Relaxed structures from a DFT study of an O vacancy near the interface of amorphous HfO2 on amorphous In2O3

They can include metastable forms and reference structures, such as a clean host or a free molecule. Learned potentials proposed many of the starting structures, and made any amorphous part.

A reaction's end (HHf40In52O157, charge +1), relaxed in r2SCAN:
250
Lattice="11 0 0 0 11 0 0 0 26.2338" pbc="T T T"
O 5.913 9.395 0.102
O 9.501 7.025 0.157
Hf 7.681 8.078 0.183
O 0.081 4.546 0.345
Hf 5.654 5.426 0.41
O 3.961 6.408 0.532
O 1.04 0.777 0.606
In 1.857 5.694 0.584
In 9.837 0.235 0.699
O 7.73 0.815 0.742
O 2.739 3.634 1.01
O 2.816 9.613 1.131
In 5.749 0.263 1.384
In 0.748 2.912 1.46
O 6.501 7.076 1.545
In 4.382 8.257 1.535
O 3.806 1.207 1.628
O 8.642 9.229 1.607
In 10.738 8.292 1.916
O 9.838 2.023 1.955
O 5.67 4.472 2.149
O 1.549 7.219 2.05
In 7.871 2.968 2.166
In 2.109 0.113 2.487
O 6.148 1.865 2.693
In 4.225 2.994 2.745
O 0.982 4.718 2.894
O 8.255 4.907 2.864
O 5.447 9.797 2.917
O 0.194 10.132 3.007
O 1.323 1.925 3.302
In 7.463 9.254 3.303
In 6.408 5.958 3.513
O 4.341 7.286 3.458
In 10.12 5.325 3.629
In 2.371 6.391 3.771
O 10.102 7.452 3.756
In 10.217 1.546 4.009
O 8.213 2.261 4.238
O 3.527 4.464 4.157
O 7.154 7.631 4.444
O 2.663 10.56 4.509
In 1.626 3.569 4.646
In 6.379 1.066 4.724
O 4.386 1.996 4.701
In 4.221 8.996 4.824
O 7.906 10.57 4.832
O 10.486 3.498 4.916
In 0.753 9.57 5.004
O 2.24 8.046 5.2
O 6.407 5.024 5.468
O 1.37 5.585 5.546
In 8.919 7.573 5.593
O 10.672 0.478 5.701
O 9.217 5.554 5.679
In 8.244 3.677 5.799
In 4.774 3.72 5.882
O 5.105 10.633 6.084
In 3.216 0.84 6.169
O 6.668 2.424 6.406
O 1.852 2.551 6.444
O 10.337 8.899 6.479
O 4.576 7.906 6.661
In 8.944 10.549 6.67
In 10.841 4.921 6.86
In 2.647 6.758 6.941
O 7.558 7.94 7.148
In 5.979 6.352 7.213
O 4.138 5.198 7.257
In 0.314 1.633 7.537
O 4.187 2.313 7.533
O 9.693 3.213 7.572
O 1.87 10.927 7.648
In 5.673 9.382 7.859
In 6 1.439 8.095
O 7.386 10.792 8.122
O 1.511 5.029 8.154
O 10.095 0.16 8.401
O 1.582 7.737 8.43
O 9.838 6.055 8.47
In 0.423 9.433 8.535
In 2.956 3.648 8.569
O 7.224 5.158 8.624
In 8.199 7.296 9.066
O 5.957 7.709 9.116
O 4.687 10.935 9.08
O 1.483 2.197 9.381
In 9.024 4.057 9.43
In 2.679 0.402 9.641
In 0.639 6.241 9.578
O 9.632 8.843 9.635
O 6.474 2.317 9.89
In 8.633 10.91 9.992
O 4.05 4.335 10.147
In 6.072 4.401 10.227
O 1.375 9.993 10.443
O 9.403 1.944 10.624
O 10.698 4.614 10.56
O 6.646 10.025 10.955
In 5.496 0.805 11.055
In 0.403 2.739 11.16
O 7.955 7.378 11.188
In 5.697 8.022 11.179
O 7.935 4.337 11.32
O 3.611 7.439 11.282
O 3.517 1.17 11.448
O 0.628 7.107 11.45
O 5.794 5.906 11.742
In 9.791 8.278 11.718
In 2.059 8.644 11.864
O 1.958 4.255 11.977
In 3.727 5.433 11.964
O 9.075 10.295 12.007
In 8.313 2.598 12.405
O 6.774 1.198 12.62
In 7.704 5.933 12.735
In 0.249 5.41 12.769
O 0.945 1.5 12.858
O 10.271 3.607 13.025
In 2.965 2.465 13.053
O 4.587 3.72 13.161
O 0.223 9.05 13.232
In 7.232 10.23 13.177
O 9.576 6.803 13.343
O 5.876 8.632 13.253
In 10.454 10.982 13.367
O 3.171 9.129 13.567
O 9.212 1.531 14.052
O 7.25 3.57 14.196
O 4.029 6.109 14.205
O 1.659 3.827 14.498
O 6.765 6.09 14.594
O 0.849 6.418 14.599
O 3.627 1.147 14.659
Hf 0.131 2.635 14.681
Hf 4.551 8.119 14.728
O 8.774 9.298 14.678
In 2.253 10.548 14.729
Hf 5.442 4.386 14.807
Hf 10.489 7.949 14.993
O 6.843 0.347 15.214
O 0.464 0.552 15.211
Hf 2.445 5.517 15.514
Hf 7.918 2.24 15.587
O 1.169 8.896 15.626
O 9.688 3.606 15.706
O 6.17 8.46 15.933
O 3.68 3.94 16.072
O 3.815 9.825 16.097
Hf 4.92 0.665 16.185
O 9.289 6.545 16.235
O 5.907 2.634 16.286
O 3.333 7.23 16.348
Hf 7.192 6.859 16.428
Hf 8.094 10.101 16.442
O 9.068 0.874 16.603
O 5.747 5.415 16.747
O 0.906 2.417 16.801
O 10.105 9.555 16.939
Hf 10.981 0.696 17.338
Hf 9.428 4.749 17.287
Hf 2.265 8.638 17.251
O 1.709 5.131 17.359
O 8.057 3.236 17.509
O 6.194 10.722 17.581
O 3.77 1.236 17.743
Hf 2.61 3.193 17.713
O 7.952 8.398 17.746
O 1.545 10.557 17.876
Hf 6.249 3.973 17.965
O 0.65 7.567 18.052
O 7.715 5.628 18.213
O 4.412 3.576 18.772
O 10.604 4.535 18.839
Hf 9.979 8.67 18.775
O 8.535 10.445 18.791
Hf 6.701 9.568 19.043
O 10.231 1.561 19.09
O 2.969 9.052 19.158
O 1.749 1.815 19.252
Hf 1.152 5.939 19.293
O 5.907 7.739 19.274
Hf 2.914 0.187 19.353
O 2.146 4.153 19.629
O 3.19 6.479 19.625
O 9.102 7.224 19.877
H 4.449 2.237 19.999
O 6.29 4.46 20.06
Hf 7.228 6.373 20.129
Hf 0.328 2.99 20.167
O 10.537 9.957 20.247
O 4.936 10.093 20.21
Hf 9.045 0.566 20.429
Hf 4.111 4.862 20.353
Hf 4.136 8.1 20.496
O 0.533 7.476 20.62
O 4.224 1.597 20.704
O 7.112 1.728 20.758
O 7.348 10.119 20.976
O 0.284 4.946 21.222
O 9.568 2.507 21.328
O 8.504 5.128 21.283
O 5.288 6.48 21.302
O 1.994 10.82 21.251
Hf 5.776 0.389 21.572
Hf 7.599 3.455 21.738
Hf 0.882 9.143 21.715
Hf 9.928 6.545 21.823
O 7.724 7.497 21.937
O 1.096 2.492 22.046
O 3.166 4.553 22.029
O 2.829 8.15 22.013
O 9.333 0.108 22.393
O 10.006 8.525 22.59
O 4.248 0.03 22.788
Hf 2.417 1.05 22.938
O 6.114 4.481 22.867
Hf 8.074 9.467 22.869
Hf 1.222 4.453 23.036
O 0.675 6.51 23.183
Hf 10.177 1.782 23.342
Hf 6.391 6.7 23.292
O 6.785 0.145 23.449
O 6.066 8.71 23.441
O 8.099 2.711 23.488
Hf 4.259 4.42 23.781
O 9.246 6.261 23.826
O 1.153 9.07 23.785
O 0.76 0.622 23.883
O 3.029 2.767 23.895
O 4.488 6.445 23.862
O 10.655 3.69 23.983
Hf 2.586 7.344 23.972
O 2.436 5.239 24.524
Hf 5.025 10.229 24.553
Hf 10.469 7.871 24.661
O 8.549 8.94 24.753
O 3.114 0.359 24.927
O 3.524 8.879 24.881
O 9.35 1.176 25.078
Hf 7.431 1.842 25.217
O 6.868 6.442 25.267
In 9.404 4.878 25.448
O 5.502 1.084 25.55
O 5.029 3.844 25.542
O 1.298 7.421 25.598
Hf 1.777 10.001 25.653
In 3.557 2.16 25.956
O 7.827 3.629 26.216
O 10.822 9.453 26.219

A reaction's end (HHf40In52O157, charge +1), relaxed in r2SCAN:
250
Lattice="11 0 0 0 11 0 0 0 26.2338" pbc="T T T"
O 5.887 9.399 0.088
O 9.485 7.008 0.178
Hf 7.674 8.085 0.218
O 0.061 4.517 0.34
Hf 5.575 5.419 0.352
O 3.914 6.434 0.492
O 1.01 0.741 0.607
In 1.84 5.662 0.579
In 9.814 0.206 0.694
O 7.703 0.797 0.735
O 2.73 3.632 1.021
O 2.794 9.586 1.124
In 5.718 0.26 1.371
In 0.735 2.88 1.444
In 4.372 8.248 1.536
O 3.775 1.202 1.619
O 6.442 7.099 1.559
O 8.635 9.24 1.631
O 9.823 2 1.938
In 10.727 8.269 1.917
O 1.527 7.19 2.049
In 7.854 2.936 2.116
O 5.617 4.481 2.094
In 2.091 0.093 2.473
O 6.118 1.871 2.673
In 4.202 2.99 2.735
O 8.223 4.875 2.834
O 0.956 4.691 2.883
O 5.423 9.804 2.92
O 0.182 10.108 3.009
O 1.302 1.903 3.293
In 7.428 9.238 3.309
In 6.385 5.943 3.474
O 4.31 7.28 3.456
In 10.088 5.295 3.598
O 10.075 7.416 3.739
In 2.348 6.38 3.768
In 10.195 1.525 3.991
O 3.506 4.455 4.148
O 8.194 2.24 4.205
O 7.134 7.605 4.436
O 2.649 10.549 4.498
In 1.604 3.553 4.628
In 6.359 1.058 4.697
O 4.366 1.986 4.686
In 4.198 8.986 4.815
O 7.885 10.561 4.823
O 10.462 3.477 4.903
In 0.744 9.566 5.004
O 2.219 8.036 5.202
O 6.386 5.011 5.434
O 1.358 5.568 5.537
In 8.909 7.554 5.571
O 10.653 0.465 5.689
O 9.198 5.534 5.661
In 8.226 3.66 5.763
In 4.756 3.711 5.864
O 5.09 10.626 6.07
In 3.202 0.832 6.15
O 6.651 2.417 6.378
O 1.836 2.542 6.429
O 10.322 8.883 6.466
O 4.564 7.893 6.646
In 8.928 10.53 6.653
In 10.824 4.904 6.838
In 2.636 6.745 6.931
O 7.55 7.935 7.126
O 4.128 5.187 7.246
In 5.973 6.342 7.176
In 0.294 1.623 7.516
O 4.172 2.301 7.516
O 9.679 3.199 7.558
O 1.853 10.912 7.623
In 5.663 9.369 7.836
In 5.988 1.424 8.061
O 1.494 5.018 8.141
O 7.374 10.78 8.1
O 10.081 0.148 8.384
O 1.576 7.732 8.421
In 2.944 3.638 8.548
O 9.823 6.04 8.452
In 0.407 9.423 8.517
O 7.21 5.155 8.598
In 8.182 7.286 9.045
O 5.95 7.699 9.095
O 4.679 10.918 9.055
O 1.47 2.188 9.355
In 9.012 4.055 9.404
In 2.669 0.389 9.606
In 0.622 6.237 9.554
O 9.62 8.829 9.616
O 6.476 2.311 9.85
In 8.619 10.9 9.967
O 4.036 4.309 10.138
In 6.059 4.39 10.195
O 1.357 9.994 10.431
O 9.406 1.927 10.614
O 10.686 4.613 10.554
O 6.648 10.019 10.925
In 5.495 0.801 11.015
In 0.396 2.731 11.128
O 3.603 7.424 11.236
O 7.942 7.37 11.171
In 5.688 8.013 11.152
O 7.929 4.328 11.288
O 3.516 1.173 11.391
O 0.613 7.105 11.427
O 5.785 5.894 11.717
In 9.779 8.265 11.697
In 2.056 8.63 11.826
In 3.719 5.427 11.941
O 1.95 4.245 11.977
O 9.073 10.279 11.986
In 8.313 2.594 12.379
O 6.775 1.199 12.575
In 0.226 5.402 12.73
In 7.691 5.917 12.711
O 0.942 1.5 12.825
In 2.965 2.455 12.994
O 10.274 3.592 13.023
O 4.587 3.71 13.146
In 7.233 10.22 13.137
O 5.851 8.642 13.217
O 0.214 9.046 13.23
O 9.562 6.786 13.322
In 10.475 10.991 13.299
O 3.141 9.07 13.551
O 9.222 1.514 14.031
O 7.281 3.592 14.162
O 4.017 6.105 14.171
O 3.627 1.085 14.52
O 1.667 3.787 14.515
O 6.75 6.106 14.568
O 0.836 6.405 14.551
Hf 0.133 2.618 14.665
Hf 4.557 8.107 14.704
O 8.743 9.24 14.68
In 2.241 10.491 14.723
Hf 5.452 4.394 14.776
Hf 10.466 7.938 14.962
O 6.861 0.323 15.112
O 0.464 0.525 15.183
Hf 7.931 2.232 15.547
Hf 2.425 5.525 15.47
O 9.709 3.582 15.711
O 1.156 8.845 15.655
O 6.19 8.469 15.895
Hf 4.957 0.651 16.002
O 3.685 3.97 16.046
O 3.831 9.814 16.043
O 5.909 2.624 16.192
O 9.296 6.544 16.241
O 3.337 7.21 16.333
Hf 7.204 6.861 16.411
Hf 8.021 10.052 16.432
O 9.024 0.84 16.598
O 5.754 5.416 16.724
O 0.912 2.331 16.877
O 10.06 9.527 16.941
Hf 10.932 0.586 17.28
Hf 9.417 4.73 17.29
O 1.648 5.133 17.305
Hf 2.246 8.559 17.282
O 3.703 1.283 17.476
O 8.044 3.224 17.471
O 6.186 10.768 17.461
Hf 2.618 3.208 17.624
O 7.858 8.406 17.796
O 1.563 10.494 17.846
Hf 6.239 3.951 17.937
O 0.645 7.581 18.145
O 7.7 5.641 18.195
O 4.404 3.49 18.695
O 10.573 4.463 18.844
Hf 9.865 8.646 18.775
O 8.491 10.447 18.836
Hf 3.105 0.197 19.03
O 10.4 1.424 19.113
O 3.29 9.065 19.059
Hf 6.578 9.824 19.134
Hf 1.085 5.862 19.298
O 1.988 1.721 19.483
O 2.117 4.094 19.555
O 3.155 6.362 19.582
O 5.93 7.998 19.566
O 9.136 7.142 19.893
O 6.273 4.462 19.98
O 4.959 10.957 20.004
Hf 7.213 6.382 20.133
Hf 0.384 2.921 20.19
Hf 4.11 4.679 20.319
O 10.555 9.843 20.251
Hf 9.043 0.602 20.456
Hf 4.047 7.864 20.502
O 7.287 1.736 20.585
O 0.562 7.321 20.705
H 1.247 0.282 20.751
O 7.239 10.218 21.066
O 0.285 4.839 21.244
O 8.445 5.072 21.235
O 5.213 6.317 21.213
O 1.914 10.767 21.235
O 9.659 2.446 21.325
Hf 5.81 0.733 21.731
Hf 7.426 3.442 21.755
Hf 0.787 8.98 21.757
Hf 9.898 6.402 21.852
O 7.68 7.478 21.934
O 3.105 4.537 21.997
O 2.794 8.123 22.024
O 1.123 2.393 22.078
O 5.305 2.69 22.082
O 9.357 0.041 22.385
O 9.961 8.418 22.592
O 4.199 0.023 22.71
Hf 8.026 9.455 22.849
Hf 2.407 1.025 23.064
Hf 1.268 4.383 23.101
O 6.401 4.72 23.059
O 0.642 6.42 23.238
Hf 10.166 1.747 23.339
O 8.11 2.62 23.427
Hf 6.449 6.715 23.399
O 6.038 8.754 23.441
O 6.79 0.182 23.534
Hf 4.421 4.27 23.576
O 9.181 6.202 23.84
O 4.519 6.354 23.8
O 1.113 9.001 23.799
O 0.737 0.551 23.945
O 2.948 2.762 23.934
O 10.652 3.63 24.001
Hf 2.605 7.256 23.998
O 2.501 5.186 24.515
Hf 5 10.203 24.54
Hf 10.442 7.808 24.677
O 8.51 8.882 24.739
O 3.505 8.846 24.858
O 3.109 0.331 24.953
O 9.328 1.113 25.067
Hf 7.411 1.775 25.168
In 9.38 4.812 25.439
O 6.864 6.473 25.352
O 5.008 3.835 25.456
O 5.465 1.077 25.556
O 1.291 7.374 25.603
Hf 1.746 9.957 25.647
In 3.57 2.186 25.953
O 7.812 3.576 26.174
O 10.8 9.411 26.219

A reaction's end (HHf40In52O157, charge +1), relaxed in r2SCAN:
250
Lattice="11 0 0 0 11 0 0 0 26.2338" pbc="T T T"
O 10.855 9.479 0.013
O 9.515 7.1 0.205
Hf 7.699 8.141 0.191
O 5.859 9.473 0.216
Hf 5.565 5.479 0.333
O 0.034 4.586 0.385
O 3.894 6.471 0.54
In 9.85 0.26 0.612
O 1.065 0.799 0.593
In 1.821 5.728 0.567
O 7.733 0.883 0.754
O 2.732 3.679 1.011
O 2.82 9.639 1.149
In 5.736 0.335 1.385
In 0.77 2.933 1.444
In 4.382 8.291 1.474
O 3.785 1.252 1.603
O 6.481 7.198 1.633
O 8.658 9.293 1.655
O 9.907 2.003 1.887
In 10.704 8.323 1.919
In 7.924 2.872 2.063
O 5.578 4.6 2.107
O 1.479 7.231 2.091
In 2.124 0.137 2.469
O 6.095 2.006 2.641
In 4.184 3.059 2.71
O 1 4.735 2.91
O 8.259 4.753 2.974
O 0.191 10.174 3.073
O 5.612 10.11 3.177
O 1.37 1.941 3.3
In 7.49 9.154 3.336
O 4.256 7.456 3.427
In 6.492 5.921 3.463
In 10.143 5.324 3.635
In 2.347 6.419 3.796
O 10.011 7.449 3.753
In 10.279 1.417 3.914
O 8.24 2.001 4.094
O 3.493 4.489 4.186
O 7.149 7.558 4.51
O 2.672 10.537 4.506
In 6.331 0.931 4.57
O 4.346 1.973 4.652
In 1.565 3.59 4.679
O 10.419 3.402 4.772
In 4.219 9.014 4.87
O 7.887 10.427 4.922
In 0.781 9.572 5.046
O 2.227 8.026 5.287
O 6.417 4.974 5.417
In 8.299 3.549 5.555
O 1.259 5.574 5.571
O 10.699 0.455 5.693
O 9.218 5.469 5.678
In 8.947 7.5 5.666
In 4.793 3.687 5.823
In 3.198 0.844 6.14
O 6.686 2.349 6.233
O 5.089 10.647 6.152
O 1.831 2.533 6.449
O 10.352 8.88 6.475
O 4.603 7.879 6.657
In 8.977 10.536 6.661
In 10.752 4.929 7.027
In 2.617 6.71 7.002
O 4.172 5.166 7.24
In 6.014 6.306 7.152
O 7.567 7.87 7.192
O 9.625 3.088 7.429
In 0.321 1.567 7.533
O 4.206 2.305 7.473
O 1.872 10.868 7.605
In 5.997 1.34 7.896
In 5.717 9.298 7.884
O 1.565 5.008 8.139
O 7.395 10.735 8.079
O 10.076 6.461 8.299
O 10.11 0.089 8.396
In 2.962 3.589 8.542
O 7.279 5.12 8.591
O 1.692 7.686 8.583
In 0.366 9.26 8.576
O 4.701 10.918 9.017
In 8.262 7.149 9.091
O 5.944 7.613 9.122
In 8.691 3.473 9.341
O 1.5 2.143 9.362
In 2.656 0.321 9.598
O 6.624 2.353 9.621
In 0.697 6.06 9.711
O 9.558 8.844 9.694
O 10.445 4.353 9.968
In 8.618 10.787 9.995
O 4.039 4.163 10.187
In 6.03 4.462 10.178
O 1.334 9.971 10.445
O 9.331 1.788 10.634
In 5.576 0.787 10.878
O 6.68 9.984 10.856
In 0.351 2.877 11.079
O 7.923 7.287 11.191
In 5.684 7.982 11.174
O 3.596 1.1 11.339
O 7.835 4.248 11.291
O 3.574 7.419 11.255
O 1.667 4.716 11.534
O 0.464 7.143 11.453
O 5.735 5.874 11.741
In 9.691 8.261 11.807
In 3.651 5.407 11.95
In 2 8.592 11.855
O 9.037 10.28 12.065
In 8.277 2.574 12.421
O 6.722 1.183 12.518
O 0.965 1.599 12.739
In 7.681 5.839 12.74
O 10.23 3.678 12.868
In 0.231 5.505 12.95
In 3.043 2.233 13.014
O 4.446 3.7 13.118
O 5.832 8.666 13.198
In 7.198 10.246 13.22
In 10.505 0.011 13.301
O 0.207 9.056 13.292
O 9.508 6.79 13.411
O 3.119 9.067 13.552
O 9.27 1.572 14.015
O 7.21 3.522 14.156
O 1.594 3.955 14.237
O 3.984 6.088 14.169
O 3.645 1.024 14.591
Hf 0.126 2.671 14.601
O 6.721 6.052 14.573
O 0.791 6.456 14.742
Hf 4.532 8.1 14.712
O 8.723 9.283 14.692
Hf 5.396 4.347 14.789
In 2.241 10.439 14.804
O 6.892 0.37 15.149
O 0.504 0.561 15.136
Hf 10.442 8.039 15.107
Hf 2.434 5.52 15.525
Hf 7.94 2.233 15.599
O 9.692 3.666 15.643
O 1.195 8.847 15.722
O 3.595 3.868 15.937
O 6.169 8.451 15.863
O 3.853 9.773 16.079
Hf 4.923 0.65 16.169
O 5.903 2.629 16.242
O 9.255 6.568 16.274
O 3.355 7.193 16.341
Hf 7.163 6.861 16.427
Hf 8.073 10.094 16.479
O 9.13 0.856 16.589
O 0.888 2.464 16.617
O 5.705 5.388 16.698
O 10.059 9.429 16.901
Hf 9.416 4.767 17.283
Hf 0.079 0.768 17.38
O 1.762 5.087 17.39
Hf 2.289 8.546 17.358
O 8.049 3.263 17.459
O 6.229 10.754 17.478
O 3.66 1.188 17.618
Hf 2.578 3.132 17.643
O 7.84 8.397 17.777
O 1.539 10.432 17.874
Hf 6.246 4.007 17.974
O 7.668 5.645 18.223
O 0.692 7.515 18.161
O 4.41 3.447 18.559
O 10.622 4.487 18.803
Hf 9.917 8.645 18.782
O 8.466 10.408 18.821
O 10.095 1.581 19.027
O 1.509 1.676 18.97
Hf 6.546 9.736 19.121
O 3.199 9.029 19.201
Hf 2.904 0.154 19.329
Hf 1.223 5.84 19.38
O 5.844 7.895 19.402
O 2.118 3.899 19.636
O 3.236 6.141 19.677
O 9.125 7.178 19.888
O 6.15 4.53 20.04
O 4.943 10.857 19.966
Hf 0.246 2.944 20.137
Hf 7.185 6.444 20.169
O 10.537 9.907 20.218
Hf 8.966 0.617 20.412
Hf 4.09 3.893 20.483
Hf 4.051 7.658 20.527
O 7.233 1.806 20.573
H 3.506 1.922 20.607
O 0.586 7.414 20.697
O 7.198 10.245 21.053
O 0.288 4.921 21.206
O 1.98 10.819 21.212
O 9.584 2.511 21.328
O 8.414 5.157 21.292
O 5.504 6.627 21.5
Hf 5.752 0.747 21.615
Hf 0.878 9.127 21.713
Hf 7.423 3.511 21.78
Hf 9.916 6.539 21.835
O 1.081 2.48 22.023
O 5.266 2.83 21.966
O 3.136 4.731 22.036
O 7.811 7.618 21.955
O 2.828 8.088 22.055
O 9.331 0.123 22.355
O 10.039 8.539 22.619
O 4.24 0.066 22.732
Hf 2.389 1.067 22.918
Hf 8.069 9.54 22.874
Hf 1.274 4.452 23.067
O 6.402 4.725 23.168
Hf 10.176 1.813 23.287
O 0.616 6.459 23.271
O 8.121 2.706 23.446
Hf 6.532 6.764 23.359
O 6.778 0.282 23.484
Hf 4.398 4.398 23.645
O 6.16 8.8 23.61
O 1.183 9.062 23.797
O 0.743 0.613 23.866
O 2.958 2.82 23.87
O 9.147 6.309 23.852
O 10.666 3.689 24.002
O 4.583 6.419 23.973
Hf 2.651 7.318 24.005
O 2.488 5.244 24.543
Hf 5.028 10.29 24.517
Hf 10.486 7.889 24.665
O 8.591 9.015 24.786
O 3.108 0.391 24.903
O 3.558 8.899 24.901
O 9.325 1.145 25.021
Hf 7.42 1.824 25.137
In 9.396 4.862 25.395
O 6.897 6.528 25.412
O 4.984 3.864 25.518
O 5.487 1.116 25.561
O 1.321 7.455 25.615
Hf 1.799 10.012 25.625
In 3.535 2.215 25.907
O 7.848 3.617 26.177

A reaction's end (HHf40In52O157, charge +1), relaxed in r2SCAN:
250
Lattice="11 0 0 0 11 0 0 0 26.2338" pbc="T T T"
O 5.907 9.41 0.084
O 9.508 7.029 0.168
Hf 7.683 8.1 0.206
O 0.07 4.53 0.321
Hf 5.583 5.42 0.336
O 3.924 6.433 0.502
O 1.037 0.751 0.579
In 1.851 5.67 0.563
In 9.834 0.22 0.68
O 7.712 0.802 0.734
O 2.733 3.627 0.999
O 2.822 9.59 1.124
In 5.719 0.268 1.362
In 0.74 2.896 1.438
In 4.396 8.247 1.537
O 3.776 1.206 1.596
O 6.449 7.114 1.554
O 8.649 9.245 1.624
O 9.833 2.008 1.93
In 10.727 8.268 1.903
O 1.527 7.19 2.043
In 7.86 2.949 2.115
O 5.63 4.49 2.083
In 2.099 0.101 2.464
O 6.12 1.882 2.663
In 4.203 2.998 2.709
O 8.232 4.886 2.836
O 0.956 4.692 2.879
O 5.434 9.815 2.916
O 0.191 10.112 2.989
O 1.305 1.908 3.285
In 7.438 9.245 3.301
In 6.39 5.952 3.467
O 4.316 7.285 3.461
In 10.097 5.306 3.603
O 10.088 7.43 3.743
In 2.351 6.383 3.763
In 10.2 1.532 3.985
O 3.508 4.458 4.133
O 8.197 2.244 4.197
O 7.142 7.612 4.429
O 2.647 10.551 4.493
In 1.608 3.555 4.625
In 6.356 1.063 4.687
O 4.363 1.99 4.673
In 4.197 8.991 4.816
O 7.881 10.566 4.822
O 10.464 3.481 4.903
In 0.738 9.564 4.988
O 2.218 8.038 5.199
O 6.388 5.016 5.429
O 1.36 5.569 5.535
In 8.909 7.558 5.573
O 10.653 0.467 5.682
O 9.202 5.538 5.662
In 8.229 3.663 5.758
In 4.756 3.716 5.852
In 3.2 0.836 6.146
O 5.087 10.63 6.07
O 6.653 2.417 6.371
O 1.834 2.545 6.428
O 10.322 8.889 6.464
O 4.561 7.898 6.649
In 8.927 10.537 6.65
In 10.826 4.905 6.842
In 2.632 6.75 6.933
O 7.548 7.933 7.128
O 4.127 5.189 7.24
In 5.972 6.344 7.176
In 0.294 1.624 7.517
O 4.174 2.308 7.507
O 9.678 3.202 7.56
O 1.852 10.918 7.629
In 5.657 9.374 7.839
In 5.987 1.43 8.058
O 1.494 5.022 8.147
O 7.372 10.781 8.105
O 10.078 0.149 8.384
O 1.572 7.732 8.428
In 2.944 3.641 8.543
O 9.822 6.043 8.455
In 0.404 9.424 8.518
O 7.207 5.157 8.605
In 8.182 7.29 9.049
O 5.947 7.702 9.095
O 4.674 10.93 9.057
O 1.468 2.192 9.362
In 9.007 4.058 9.409
In 2.663 0.393 9.615
In 0.618 6.237 9.566
O 9.621 8.829 9.627
O 6.471 2.313 9.851
In 8.618 10.9 9.971
O 4.032 4.301 10.143
In 6.056 4.393 10.201
O 1.353 9.993 10.435
O 9.401 1.926 10.624
O 10.675 4.617 10.561
O 6.627 10.017 10.939
In 5.488 0.808 11.017
In 0.392 2.74 11.137
O 3.596 7.414 11.239
O 7.936 7.368 11.175
In 5.68 8.008 11.152
O 7.92 4.331 11.302
O 3.507 1.158 11.417
O 0.607 7.104 11.445
O 5.775 5.89 11.726
In 9.771 8.262 11.715
In 2.054 8.626 11.825
In 3.71 5.416 11.949
O 1.937 4.245 11.982
O 9.059 10.272 11.986
In 8.307 2.599 12.391
O 6.768 1.202 12.582
In 7.681 5.925 12.722
O 0.929 1.496 12.837
In 0.221 5.406 12.763
In 2.952 2.445 13.016
O 10.262 3.594 13.029
In 7.207 10.224 13.143
O 4.573 3.697 13.157
O 5.851 8.619 13.224
O 9.554 6.792 13.34
O 0.219 9.056 13.259
In 10.45 10.992 13.3
O 3.147 9.057 13.552
O 9.199 1.512 14.041
O 7.248 3.578 14.192
O 3.999 6.087 14.185
O 1.651 3.795 14.51
O 3.586 1.089 14.582
O 6.723 6.101 14.579
O 0.822 6.41 14.598
Hf 0.124 2.61 14.672
Hf 4.557 8.083 14.699
O 8.719 9.247 14.651
In 2.219 10.477 14.7
Hf 5.422 4.38 14.795
Hf 10.475 7.962 14.999
O 6.809 0.315 15.146
O 0.437 0.503 15.188
Hf 2.41 5.497 15.509
Hf 7.896 2.213 15.56
O 9.694 3.573 15.712
O 1.191 8.847 15.686
O 6.187 8.471 15.905
Hf 4.878 0.653 16.105
O 3.672 3.937 16.073
O 3.803 9.786 16.062
O 5.884 2.605 16.244
O 9.281 6.548 16.245
Hf 7.193 6.849 16.416
O 3.354 7.175 16.361
Hf 8.001 10.03 16.399
O 9.001 0.814 16.597
O 5.74 5.414 16.74
O 0.896 2.327 16.825
O 10.027 9.47 16.89
Hf 10.903 0.616 17.278
Hf 9.422 4.732 17.283
O 1.643 5.101 17.334
Hf 2.331 8.582 17.279
O 8.04 3.227 17.473
O 6.172 10.777 17.521
O 3.636 1.191 17.604
Hf 2.601 3.155 17.685
O 7.831 8.41 17.816
Hf 6.24 3.952 17.946
O 1.43 10.432 17.96
O 0.706 7.587 18.136
O 7.708 5.644 18.192
O 4.431 3.421 18.741
O 10.579 4.501 18.846
Hf 9.949 8.653 18.774
O 8.522 10.432 18.832
O 10.303 1.512 19.066
O 3.372 9.104 19.104
Hf 6.656 9.754 19.104
Hf 2.798 0.146 19.266
H 5.186 1.021 19.286
O 1.828 1.828 19.341
Hf 1.117 5.885 19.313
O 2.152 4.121 19.595
O 3.202 6.351 19.565
O 5.935 7.975 19.578
O 4.931 0.323 19.914
O 9.166 7.171 19.871
O 6.305 4.468 19.985
Hf 7.248 6.389 20.126
Hf 0.332 2.972 20.193
O 10.536 9.885 20.248
Hf 4.131 4.657 20.341
Hf 9.051 0.624 20.421
Hf 4.065 7.818 20.527
O 7.287 1.76 20.562
O 0.602 7.408 20.695
O 7.128 10.225 21.061
O 0.305 4.902 21.232
O 8.489 5.116 21.235
O 5.253 6.303 21.243
O 2.025 10.767 21.212
O 9.631 2.489 21.328
Hf 7.476 3.483 21.731
Hf 0.859 9.109 21.735
Hf 5.89 0.813 21.848
Hf 9.94 6.476 21.847
O 7.709 7.509 21.916
O 3.118 4.597 22.018
O 2.83 8.087 22.044
O 1.129 2.446 22.053
O 5.306 2.753 22.071
O 9.302 0.078 22.357
O 9.996 8.483 22.591
O 4.271 0.024 22.668
Hf 8.044 9.456 22.837
Hf 2.384 0.994 22.959
Hf 1.275 4.393 23.1
O 6.447 4.719 23.073
Hf 10.154 1.762 23.326
O 0.641 6.426 23.259
O 8.067 2.59 23.403
Hf 6.489 6.71 23.395
O 6.061 8.748 23.448
O 6.822 0.183 23.578
Hf 4.444 4.264 23.578
O 0.715 0.543 23.848
O 9.175 6.249 23.822
O 4.559 6.341 23.837
O 1.159 9.012 23.784
O 2.971 2.743 23.884
O 10.63 3.651 23.976
Hf 2.629 7.249 23.994
O 2.504 5.181 24.528
Hf 5.009 10.189 24.536
Hf 10.467 7.842 24.66
O 8.519 8.902 24.728
O 3.099 0.305 24.876
O 3.539 8.823 24.872
O 9.34 1.153 25.069
Hf 7.411 1.796 25.187
In 9.387 4.852 25.428
O 6.895 6.471 25.357
O 5.458 1.076 25.546
O 5.018 3.822 25.459
O 1.316 7.41 25.602
Hf 1.778 9.936 25.646
In 3.538 2.163 25.91
O 7.825 3.599 26.17
O 10.814 9.43 26.199
